Relaxed point defects in Al7BN8 (Cm)

Each is one defect in a periodic cell, named by the atoms that it adds and removes. Nearby atoms may have rearranged, and its site needn't be the most stable one. Unless it was free, the lattice is the bulk crystal's, which may come from another functional.

One interstitial Ar atom (Al42ArB6N48), loosely relaxed in r2SCAN:
97
Lattice="9.7652 0 0.0056 4.8826 -9.1364 0.0028 -0.0178 0 -10.5572" pbc="T T T"
Al 14.601 -9.133 -10.502
Al 5.021 -6.109 -10.523
Al 9.79 -6.129 -10.535
N 12.912 -6.125 -10.515
Al 4.921 -3.066 -10.535
Al 9.924 -3.057 -10.531
N 8.026 -3.003 -10.468
N 3.193 -0.011 -10.537
Al 7.438 -1.32 -9.886
Al 2.591 -1.526 -9.688
N 10.524 -1.526 -9.734
Al 7.403 -7.675 -9.628
Al 12.368 -7.681 -9.589
N 5.547 -7.628 -9.641
N 10.448 -7.616 -9.622
Al 2.485 -4.628 -9.641
N 5.495 -4.562 -9.597
Al 7.368 -4.566 -9.611
N 10.352 -4.609 -9.613
N 5.574 -1.547 -9.616
N 8.455 -0.239 -8.596
Al 10.057 -1.3 -8
Al 4.844 -7.691 -7.909
Al 9.884 -7.624 -7.859
N 7.989 -7.815 -7.782
Al 4.858 -4.696 -7.846
N 2.968 -4.601 -7.788
Al 9.808 -4.557 -7.832
Al 4.976 -1.56 -7.838
N 3.078 -1.427 -7.799
N 12.734 -7.153 -7.721
N 7.849 -4.643 -7.693
Ar 7.739 -2.135 -7.567
Al 12.319 -8.81 -7.072
N 5.834 -9.083 -6.971
B 7.408 -9.124 -6.965
N 5.503 -6.186 -6.986
N 10.536 -6.044 -6.974
B 12.185 -5.962 -6.971
Al 2.446 -3.006 -6.972
N 10.327 -2.943 -7.039
N 5.622 -0.034 -7.013
Al 7.337 -6.289 -6.934
N 5.619 -3.254 -6.904
B 7.106 -3.676 -6.666
N 12.729 -6.061 -5.359
N 3.032 -0.044 -5.374
N 8.027 -0.05 -5.352
Al 4.858 -6.143 -5.263
N 7.803 -3.26 -5.304
Al 9.746 -3.087 -5.268
Al 0.15 -0.029 -5.274
Al 4.919 -0.04 -5.285
N 7.981 -6.169 -5.205
Al 9.857 -6.115 -5.236
N 3.066 -3.07 -5.233
Al 4.921 -3.127 -5.176
N 10.388 -7.667 -4.375
Al 12.266 -7.654 -4.414
N 5.492 -1.558 -4.377
Al 7.363 -1.556 -4.408
N 10.361 -1.58 -4.361
Al 7.377 -7.658 -4.324
N 5.5 -7.637 -4.344
N 5.466 -4.663 -4.298
Al 2.468 -4.563 -4.324
N 10.354 -4.571 -4.337
Al 2.481 -1.574 -4.345
Al 7.342 -4.739 -4.227
Al 4.963 -7.655 -2.569
N 12.809 -7.73 -2.62
Al 9.84 -7.623 -2.591
Al 4.965 -1.561 -2.585
N 7.934 -1.459 -2.605
Al 9.845 -1.527 -2.57
N 7.93 -7.515 -2.495
Al 4.943 -4.591 -2.528
Al 9.852 -4.609 -2.548
N 3.035 -4.458 -2.494
N 3.048 -1.678 -2.515
N 7.937 -4.745 -2.439
B 12.228 -9.094 -1.852
N 5.697 -0.017 -1.795
N 5.724 -6.116 -1.713
B 7.36 -6.123 -1.671
N 10.446 -6.127 -1.706
Al 12.286 -6.135 -1.688
B 2.481 -3.081 -1.711
N 5.572 -3.065 -1.701
Al 7.413 -3.061 -1.689
N 10.602 -3.074 -1.732
N 0.671 -0.02 -1.704
Al 2.509 -0.028 -1.68
N 12.747 -9.061 -0.434
N 7.906 -6.107 -0.082
N 3.046 -3.09 -0.126
Al 9.955 -9.128 0.004

One interstitial Ar atom (Al42ArB6N48, charge +2), loosely relaxed in r2SCAN:
97
Lattice="9.7652 0 0.0056 4.8826 -9.1364 0.0028 -0.0178 0 -10.5572" pbc="T T T"
Al 4.952 -6.181 -10.535
Al 9.765 -6.128 -10.548
Al 9.915 -3.081 -10.53
N 3.124 -0.007 -10.55
Al 4.981 -0.008 -10.545
Al 7.198 -4.596 -10.137
Al 2.558 -4.557 -9.848
Al 7.33 -7.704 -9.653
N 10.442 -4.642 -9.668
N 5.43 -1.563 -9.679
Al 7.326 -1.557 -9.657
Al 2.57 -1.522 -9.673
N 10.479 -1.546 -9.689
N 5.441 -7.701 -9.616
N 10.365 -7.615 -9.616
Al 12.231 -7.623 -9.644
N 5.454 -4.587 -9.64
N 8.249 -1.123 -8.056
N 2.96 -4.382 -8.017
Al 4.874 -7.679 -7.862
Al 9.812 -7.696 -7.864
Ar 8.133 -4.756 -7.896
Al 4.816 -4.618 -7.861
Al 10.817 -4.647 -7.869
Al 10.033 -1.511 -7.911
N 7.926 -7.832 -7.826
Al 5.092 -1.587 -7.842
N 3.072 -1.342 -7.793
N 12.755 -7.457 -7.721
N 7.198 -2.116 -7.724
N 5.765 -9.12 -6.994
Al 12.243 -9.114 -6.953
N 5.449 -6.141 -6.998
N 10.441 -3.068 -7.003
B 2.497 -0.062 -7.024
N 5.533 -0.022 -6.966
N 10.629 -6.232 -6.927
Al 2.575 -2.897 -6.948
N 5.454 -3.207 -6.814
Al 7.146 -6.644 -6.743
B 12.108 -6.524 -6.728
B 6.913 -2.85 -6.568
N 12.691 -6.19 -5.355
N 2.97 -0.034 -5.375
N 7.753 -3.092 -5.321
Al 9.708 -3.082 -5.311
Al 4.855 -0.057 -5.258
Al 0.104 -0.048 -5.264
N 7.949 -6.164 -5.222
Al 9.821 -6.152 -5.214
Al 4.816 -6.14 -5.239
N 3.026 -3.088 -5.195
N 7.987 -0.048 -5.242
Al 4.849 -3.12 -5.09
N 5.48 -7.636 -4.358
N 10.289 -4.588 -4.371
N 10.319 -1.595 -4.368
Al 7.357 -7.672 -4.273
N 10.338 -7.689 -4.332
Al 12.21 -7.735 -4.293
N 5.43 -4.676 -4.301
Al 7.299 -4.671 -4.312
Al 12.163 -4.586 -4.341
Al 2.427 -1.577 -4.341
N 5.459 -1.549 -4.327
Al 7.333 -1.502 -4.307
Al 4.928 -7.673 -2.571
Al 9.815 -7.645 -2.554
Al 9.806 -4.615 -2.571
Al 4.927 -1.555 -2.551
Al 9.82 -1.545 -2.579
N 12.786 -7.776 -2.51
N 7.901 -7.532 -2.495
N 7.889 -4.739 -2.497
Al 4.916 -4.617 -2.536
N 3.003 -4.492 -2.532
N 3.011 -1.675 -2.537
N 7.911 -1.401 -2.517
B 2.443 -3.054 -1.758
N 10.567 -3.082 -1.753
Al 7.392 -3.024 -1.755
B 7.328 -6.183 -1.744
N 5.697 -6.147 -1.712
N 10.404 -6.127 -1.717
Al 12.239 -6.142 -1.716
N 5.553 -3.091 -1.722
Al 2.476 -0.05 -1.689
N 0.644 -0.038 -1.724
N 5.691 -0.026 -1.734
B 7.326 -0.016 -1.698
N 7.869 -6.181 -0.158
N 3.011 -3.037 -0.24
N 7.841 -0.025 -0.165
N 12.897 -6.144 0.006
N 8.035 -3.057 0.005
Al 4.867 -3.043 -0.026
Al 9.746 -0.076 -0.001

One interstitial Ar atom (Al42ArB6N48, charge +4), loosely relaxed in r2SCAN:
97
Lattice="9.7652 0 0.0056 4.8826 -9.1364 0.0028 -0.0178 0 -10.5572" pbc="T T T"
N 8.004 -9.113 -10.55
Al 9.861 -9.129 -10.546
Al 12.072 -4.528 -10.202
Al 12.222 -7.613 -9.899
Al 7.453 -4.59 -9.861
N 5.511 -7.598 -9.7
Al 7.387 -7.611 -9.726
N 10.344 -4.56 -9.661
N 5.573 -4.496 -9.683
Al 7.331 -1.555 -9.67
Al 2.45 -1.434 -9.67
N 10.372 -7.563 -9.633
N 5.467 -1.52 -9.619
N 10.333 -1.451 -9.625
N 12.839 -7.92 -8.08
N 7.866 -4.766 -8.017
Ar 3.274 -4.227 -7.964
Al 5.241 -7.609 -7.923
Al 9.774 -7.622 -7.88
Al 5.925 -4.469 -7.889
Al 9.741 -4.548 -7.891
Al 9.759 -1.505 -7.882
Al 4.91 -1.443 -7.873
N 7.858 -7.778 -7.821
N 7.873 -1.676 -7.755
N 3.015 -1.275 -7.818
N 12.609 -6.733 -7.626
B 7.352 -9.087 -7.019
N 10.393 -9.08 -6.983
N 5.523 -6.05 -7.007
N 10.34 -3.034 -7.006
N 0.794 -0.013 -7.014
Al 7.426 -6.213 -6.946
N 10.489 -6.068 -6.896
N 5.753 -2.89 -6.94
Al 7.312 -0.118 -6.921
B 7.232 -2.628 -6.745
Al 2.267 -2.505 -6.743
B 11.901 -6.255 -6.461
N 7.829 -9.094 -5.416
N 7.818 -2.942 -5.378
Al 4.978 -9.088 -5.254
Al 9.724 -9.081 -5.253
N 12.862 -9.077 -5.253
Al 4.853 -6.037 -5.277
N 7.948 -6.048 -5.229
N 12.66 -6.016 -5.237
N 3.081 -2.965 -5.229
Al 4.951 -2.982 -5.218
Al 9.7 -2.998 -5.25
Al 9.773 -6.041 -5.116
Al 7.32 -7.552 -4.352
N 5.449 -7.54 -4.381
N 5.44 -4.537 -4.379
Al 7.31 -4.548 -4.356
N 10.365 -1.503 -4.377
Al 12.215 -7.656 -4.272
N 10.35 -7.597 -4.333
N 10.317 -4.475 -4.336
Al 2.417 -4.42 -4.29
Al 2.475 -1.458 -4.289
N 5.459 -1.437 -4.348
Al 7.328 -1.411 -4.301
Al 4.954 -7.593 -2.588
Al 9.811 -7.581 -2.557
N 7.902 -7.464 -2.553
Al 4.946 -4.514 -2.583
Al 9.8 -4.529 -2.555
Al 4.938 -1.489 -2.564
Al 9.825 -1.472 -2.585
N 12.807 -7.748 -2.509
N 7.896 -4.657 -2.544
N 3.023 -4.379 -2.504
N 3.028 -1.598 -2.516
N 7.912 -1.364 -2.529
N 5.696 -6.054 -1.769
B 7.332 -6.086 -1.781
Al 12.286 -6.094 -1.808
B 2.459 -2.943 -1.759
N 5.542 -9.105 -1.738
Al 7.373 -9.091 -1.709
N 10.583 -9.104 -1.729
N 10.447 -6.05 -1.727
N 5.534 -3.003 -1.73
Al 7.365 -3.007 -1.736
N 10.587 -2.998 -1.731
B 7.334 -0.02 -1.731
N 7.891 -6.121 -0.246
N 2.996 -2.941 -0.184
N 7.863 -0.035 -0.186
Al 4.879 -9.108 -0.038
Al 9.753 -6.096 -0.036
N 12.921 -6.065 -0.042
Al 5.044 -6.034 -0.007
Al 4.904 -3.009 -0.014
N 8.021 -3.008 -0.013
Al 9.857 -2.964 0.002

One interstitial Ar atom (Al42ArB6N48, charge -2), loosely relaxed in r2SCAN:
97
Lattice="9.7652 0 0.0056 4.8826 -9.1364 0.0028 -0.0178 0 -10.5572" pbc="T T T"
Al 4.882 -9.123 -10.522
N 8.059 -9.094 -10.509
Al 9.919 -9.106 -10.512
Al 5.051 -6.103 -10.524
Al 9.746 -6.083 -10.508
N 12.951 -6.1 -10.535
Al 4.96 -3.036 -10.527
Al 7.443 -4.675 -9.82
Al 7.45 -1.364 -9.828
Al 2.579 -4.581 -9.68
N 10.516 -4.562 -9.739
Al 2.586 -1.489 -9.666
N 10.514 -1.51 -9.731
N 5.54 -7.627 -9.624
N 10.415 -7.582 -9.606
Al 12.315 -7.603 -9.594
N 5.557 -4.543 -9.592
N 5.57 -1.53 -9.596
Al 7.441 -7.566 -9.533
N 8.336 -5.448 -8.418
N 8.353 -0.553 -8.41
Al 9.952 -4.695 -7.98
Ar 7.715 -2.927 -7.962
Al 9.962 -1.374 -7.974
Al 4.902 -7.68 -7.872
Al 9.757 -7.551 -7.841
N 3.009 -4.629 -7.804
Al 4.918 -4.629 -7.8
N 3.051 -1.466 -7.805
Al 4.947 -1.513 -7.801
N 7.902 -7.888 -7.685
N 12.784 -7.251 -7.743
Al 12.282 -8.908 -7.065
N 10.301 -3.037 -7.068
B 7.36 -9.113 -6.959
N 10.45 -9.12 -6.994
N 5.49 -6.172 -6.996
N 10.649 -6.083 -6.962
B 12.23 -6.036 -6.99
Al 2.434 -3.037 -6.984
N 0.9 0 -6.967
Al 7.343 -5.955 -6.947
N 5.485 -3.091 -6.812
B 6.842 -3.705 -6.305
N 12.756 -6.055 -5.35
N 3.003 -0.057 -5.353
N 12.885 -9.131 -5.316
Al 4.872 -6.109 -5.277
Al 9.899 -6.107 -5.252
Al 9.7 -3.065 -5.298
Al 0.115 -0.013 -5.28
Al 4.887 -0.001 -5.278
N 8.055 -6.172 -5.22
N 7.771 -3.055 -5.217
N 2.997 -3.049 -5.212
Al 4.825 -3.043 -5.108
N 5.498 -7.613 -4.363
Al 7.381 -7.641 -4.388
N 10.405 -7.649 -4.355
Al 12.27 -7.625 -4.397
Al 7.353 -4.699 -4.354
N 10.349 -4.547 -4.357
N 10.329 -1.561 -4.366
Al 7.333 -1.451 -4.364
Al 2.45 -4.555 -4.33
N 5.448 -4.61 -4.313
Al 2.44 -1.547 -4.331
N 5.456 -1.494 -4.321
N 12.811 -7.71 -2.586
Al 4.959 -7.63 -2.589
Al 9.837 -7.6 -2.585
N 7.925 -7.526 -2.569
Al 9.837 -4.593 -2.575
Al 9.835 -1.498 -2.579
N 7.923 -1.372 -2.563
N 7.924 -4.716 -2.546
Al 4.954 -4.57 -2.538
N 3.044 -4.435 -2.502
N 3.041 -1.648 -2.503
Al 4.954 -1.515 -2.543
B 12.25 -9.073 -1.783
B 7.369 -6.147 -1.773
Al 7.419 -3.043 -1.76
N 10.615 -3.042 -1.772
N 5.558 -9.13 -1.715
Al 7.397 -9.118 -1.666
N 10.585 -9.118 -1.74
N 5.702 -6.106 -1.75
N 10.439 -6.101 -1.708
Al 12.277 -6.101 -1.686
B 2.498 -3.04 -1.727
N 5.577 -3.041 -1.711
N 12.77 -9.039 -0.333
N 7.876 -6.156 -0.323
N 3.093 -3.034 -0.147
N 8.077 -3.023 -0.035
Al 9.976 -3.036 -0.019

One interstitial Ar atom (Al42ArB6N48, charge -1, atomic moments summing to 0.6 μB), loosely relaxed in r2SCAN:
97
Lattice="9.7652 0 0.0056 4.8826 -9.1364 0.0028 -0.0178 0 -10.5572" pbc="T T T"
Al 4.874 -9.126 -10.517
N 8.066 -9.112 -10.523
Al 9.928 -9.107 -10.524
Al 5.048 -6.108 -10.527
Al 9.762 -6.093 -10.525
N 12.949 -6.108 -10.531
Al 4.953 -3.04 -10.531
Al 7.44 -4.686 -9.809
Al 7.444 -1.362 -9.837
Al 2.57 -4.588 -9.684
N 10.501 -4.571 -9.732
Al 2.58 -1.501 -9.678
N 10.512 -1.514 -9.732
N 5.548 -7.629 -9.62
Al 7.443 -7.598 -9.582
N 10.427 -7.586 -9.611
Al 12.332 -7.622 -9.592
N 5.554 -4.544 -9.595
N 5.564 -1.534 -9.595
N 8.296 -5.39 -8.351
N 8.347 -0.571 -8.411
Al 9.945 -4.696 -7.971
Al 9.968 -1.367 -7.977
Al 4.906 -7.674 -7.871
Al 9.801 -7.568 -7.853
Ar 7.717 -2.922 -7.928
N 3.012 -4.626 -7.803
Al 4.908 -4.628 -7.822
N 3.044 -1.464 -7.804
Al 4.935 -1.495 -7.815
N 7.929 -7.931 -7.717
N 12.8 -7.245 -7.733
Al 12.297 -8.91 -7.061
N 10.3 -3.033 -7.07
N 5.789 -9.128 -6.964
N 10.464 -9.126 -6.993
Al 7.391 -6.226 -7.026
N 5.541 -6.135 -6.998
N 10.651 -6.087 -6.963
B 12.236 -6.027 -6.979
Al 2.431 -3.039 -6.985
B 2.485 -0.022 -6.964
N 5.477 -3.079 -6.796
B 6.804 -3.483 -6.256
N 12.764 -6.046 -5.356
N 3.007 -0.048 -5.362
N 12.88 -9.133 -5.309
Al 4.882 -6.1 -5.278
N 8.01 -6.128 -5.268
Al 9.88 -6.095 -5.264
Al 9.722 -3.053 -5.295
Al 0.113 -0.006 -5.278
Al 4.891 -0.002 -5.278
N 7.771 -3.056 -5.205
N 2.978 -3.045 -5.211
Al 4.792 -3.038 -5.081
N 5.498 -7.605 -4.366
Al 7.378 -7.629 -4.391
N 10.39 -7.636 -4.369
Al 12.264 -7.615 -4.402
N 10.333 -4.546 -4.36
N 10.325 -1.551 -4.362
Al 7.35 -4.692 -4.305
Al 2.438 -4.557 -4.329
N 5.459 -4.6 -4.318
Al 2.434 -1.538 -4.329
N 5.456 -1.494 -4.319
Al 7.332 -1.436 -4.335
N 12.81 -7.71 -2.595
Al 4.958 -7.629 -2.588
Al 9.841 -7.598 -2.59
N 7.928 -7.519 -2.579
Al 9.842 -4.591 -2.569
Al 9.835 -1.496 -2.571
N 7.924 -1.378 -2.552
N 7.931 -4.716 -2.527
Al 4.951 -4.57 -2.536
N 3.042 -4.437 -2.51
N 3.038 -1.652 -2.507
Al 4.949 -1.515 -2.539
B 12.246 -9.072 -1.792
B 7.369 -6.149 -1.77
N 10.615 -3.043 -1.772
N 5.559 -9.126 -1.712
Al 7.398 -9.122 -1.678
N 10.587 -9.118 -1.749
N 5.709 -6.103 -1.748
N 10.445 -6.101 -1.715
Al 12.284 -6.105 -1.688
B 2.493 -3.044 -1.726
N 5.576 -3.042 -1.711
Al 7.417 -3.042 -1.743
N 12.767 -9.04 -0.341
N 7.886 -6.166 -0.31
N 3.089 -3.043 -0.148
N 8.07 -3.029 -0.011
Al 9.973 -3.041 -0.015

One interstitial Ar atom (Al42ArB6N48, charge +1, atomic moments summing to 0.8 μB), loosely relaxed in r2SCAN:
97
Lattice="9.7652 0 0.0056 4.8826 -9.1364 0.0028 -0.0178 0 -10.5572" pbc="T T T"
Al 5.01 -6.107 -10.523
Al 9.762 -6.114 -10.546
N 12.903 -6.081 -10.54
Al 4.912 -3.069 -10.538
Al 9.914 -3.059 -10.539
N 8.018 -3.002 -10.471
N 3.167 -0.006 -10.541
Al 7.397 -1.34 -9.915
Al 12.29 -7.582 -9.655
Al 2.586 -1.529 -9.702
N 10.507 -1.52 -9.736
N 5.495 -7.657 -9.625
Al 7.379 -7.679 -9.625
N 10.408 -7.605 -9.629
Al 2.475 -4.603 -9.649
N 5.491 -4.562 -9.597
Al 7.362 -4.561 -9.607
N 10.343 -4.605 -9.616
N 5.553 -1.541 -9.615
N 8.393 -0.335 -8.519
Al 10.165 -1.342 -7.973
Al 4.897 -7.647 -7.863
Al 9.856 -7.63 -7.862
N 7.967 -7.813 -7.783
N 12.769 -7.211 -7.778
Al 4.87 -4.684 -7.847
N 2.978 -4.631 -7.795
Al 9.819 -4.57 -7.831
Al 4.963 -1.564 -7.836
N 3.055 -1.433 -7.803
N 7.858 -4.632 -7.685
Ar 7.796 -2.12 -7.585
N 5.824 -9.075 -6.963
B 7.402 -9.12 -6.951
Al 12.281 -8.802 -7.026
N 5.521 -6.158 -6.971
N 10.555 -6.071 -6.989
B 12.198 -5.987 -6.998
Al 2.468 -3.034 -6.968
N 10.352 -2.967 -7.031
N 5.601 -0.036 -7.013
Al 7.351 -6.279 -6.922
N 5.646 -3.246 -6.902
B 7.111 -3.694 -6.649
N 12.736 -6.081 -5.39
N 3.03 -0.044 -5.376
Al 4.866 -6.137 -5.253
N 7.808 -3.257 -5.311
Al 9.753 -3.098 -5.267
Al 0.149 -0.031 -5.259
Al 4.916 -0.043 -5.275
N 8.027 -0.049 -5.339
N 7.997 -6.171 -5.203
Al 9.873 -6.125 -5.239
N 3.084 -3.077 -5.237
Al 4.937 -3.121 -5.169
N 10.394 -7.674 -4.369
Al 12.269 -7.656 -4.398
Al 2.487 -1.582 -4.35
N 5.501 -1.554 -4.368
Al 7.368 -1.554 -4.391
N 10.363 -1.588 -4.369
Al 7.381 -7.656 -4.322
N 5.502 -7.634 -4.345
N 5.475 -4.66 -4.295
Al 2.476 -4.57 -4.34
N 10.365 -4.58 -4.345
Al 7.35 -4.744 -4.226
N 12.811 -7.727 -2.601
Al 4.965 -7.645 -2.574
Al 9.843 -7.62 -2.586
Al 9.854 -4.606 -2.557
Al 4.972 -1.556 -2.578
Al 9.848 -1.533 -2.583
N 7.936 -1.439 -2.578
N 7.933 -7.511 -2.494
Al 4.945 -4.587 -2.528
N 3.038 -4.452 -2.51
N 3.053 -1.676 -2.52
N 7.938 -4.742 -2.438
B 12.235 -9.077 -1.822
N 5.712 -0.01 -1.773
N 5.72 -6.117 -1.709
B 7.353 -6.123 -1.673
N 10.44 -6.12 -1.705
Al 12.278 -6.112 -1.709
B 2.48 -3.075 -1.725
N 5.571 -3.063 -1.698
Al 7.41 -3.064 -1.694
N 10.601 -3.07 -1.737
N 0.682 -0.021 -1.735
Al 2.517 -0.026 -1.699
N 12.767 -9.035 -0.37
N 7.877 -6.111 -0.075
N 3.039 -3.082 -0.135
Al 9.923 -9.124 0.004
Al 0.009 -0.009 -0.015

One interstitial Ar atom (Al42ArB6N48, charge +3, atomic moments summing to 0.7 μB), loosely relaxed in r2SCAN:
97
Lattice="9.7652 0 0.0056 4.8826 -9.1364 0.0028 -0.0178 0 -10.5572" pbc="T T T"
N 8.019 -9.113 -10.55
Al 9.882 -9.113 -10.54
Al 12.091 -4.541 -10.162
Al 7.452 -4.585 -9.857
N 5.549 -7.592 -9.701
Al 7.404 -7.611 -9.704
Al 12.25 -7.572 -9.74
N 10.349 -4.556 -9.651
N 5.572 -4.492 -9.687
Al 7.347 -1.526 -9.669
Al 2.46 -1.43 -9.669
N 10.366 -7.556 -9.622
N 5.482 -1.516 -9.624
N 10.337 -1.442 -9.629
N 13.029 -7.971 -8.03
N 7.854 -4.765 -8.017
Al 5.141 -7.639 -7.926
Al 9.789 -7.599 -7.861
Al 5.929 -4.482 -7.888
Al 9.718 -4.544 -7.88
Ar 3.283 -4.255 -7.936
Al 9.767 -1.491 -7.88
Al 4.935 -1.431 -7.873
N 7.889 -7.79 -7.809
N 12.406 -6.737 -7.822
N 3.042 -1.286 -7.826
N 7.882 -1.677 -7.746
B 7.357 -9.087 -7.021
N 10.427 -9.069 -6.979
N 5.533 -6.07 -7.026
N 10.34 -3.025 -7.004
N 0.845 -0.026 -7.01
Al 7.418 -6.232 -6.949
N 10.394 -6.027 -6.863
N 5.756 -2.892 -6.941
Al 7.36 -0.08 -6.931
B 7.234 -2.622 -6.742
Al 2.264 -2.481 -6.741
B 11.832 -6.249 -6.578
N 7.847 -9.103 -5.399
N 7.815 -2.95 -5.372
Al 4.986 -9.096 -5.26
Al 9.737 -9.08 -5.256
Al 4.834 -6.053 -5.318
N 12.634 -6.047 -5.338
N 12.87 -9.097 -5.236
N 7.923 -6.052 -5.218
N 3.076 -2.972 -5.233
Al 4.946 -2.985 -5.224
Al 9.701 -3.003 -5.245
Al 9.748 -6.036 -5.11
Al 7.315 -7.559 -4.35
N 5.441 -7.542 -4.386
Al 7.292 -4.556 -4.355
N 5.418 -4.55 -4.39
N 10.369 -1.508 -4.37
N 10.345 -7.594 -4.33
Al 12.213 -7.648 -4.304
Al 2.418 -4.456 -4.324
N 10.317 -4.477 -4.327
Al 2.48 -1.466 -4.283
N 5.459 -1.445 -4.345
Al 7.33 -1.414 -4.294
Al 4.945 -7.591 -2.594
Al 9.812 -7.58 -2.556
Al 4.934 -4.521 -2.589
Al 9.803 -4.526 -2.551
Al 4.939 -1.488 -2.561
Al 9.82 -1.469 -2.58
N 12.8 -7.74 -2.528
N 7.9 -7.465 -2.549
N 7.894 -4.653 -2.543
N 3.016 -4.395 -2.524
N 3.027 -1.602 -2.509
N 7.911 -1.364 -2.519
N 5.699 -6.054 -1.773
B 7.332 -6.088 -1.774
Al 12.282 -6.105 -1.791
B 2.453 -2.951 -1.761
N 5.539 -9.101 -1.737
Al 7.372 -9.088 -1.699
N 10.582 -9.102 -1.731
B 12.216 -9.129 -1.714
N 10.442 -6.049 -1.723
N 5.532 -3.009 -1.733
Al 7.366 -3.004 -1.731
N 10.587 -2.995 -1.729
N 12.734 -9.125 -0.173
N 7.898 -6.113 -0.243
N 2.996 -2.951 -0.18
Al 4.871 -9.081 -0.03
Al 9.759 -6.096 -0.027
N 12.933 -6.068 -0.047
Al 5.053 -6.043 -0.004
Al 4.907 -3.005 -0.011
N 8.026 -2.999 -0.007
Al 9.866 -2.963 0.007
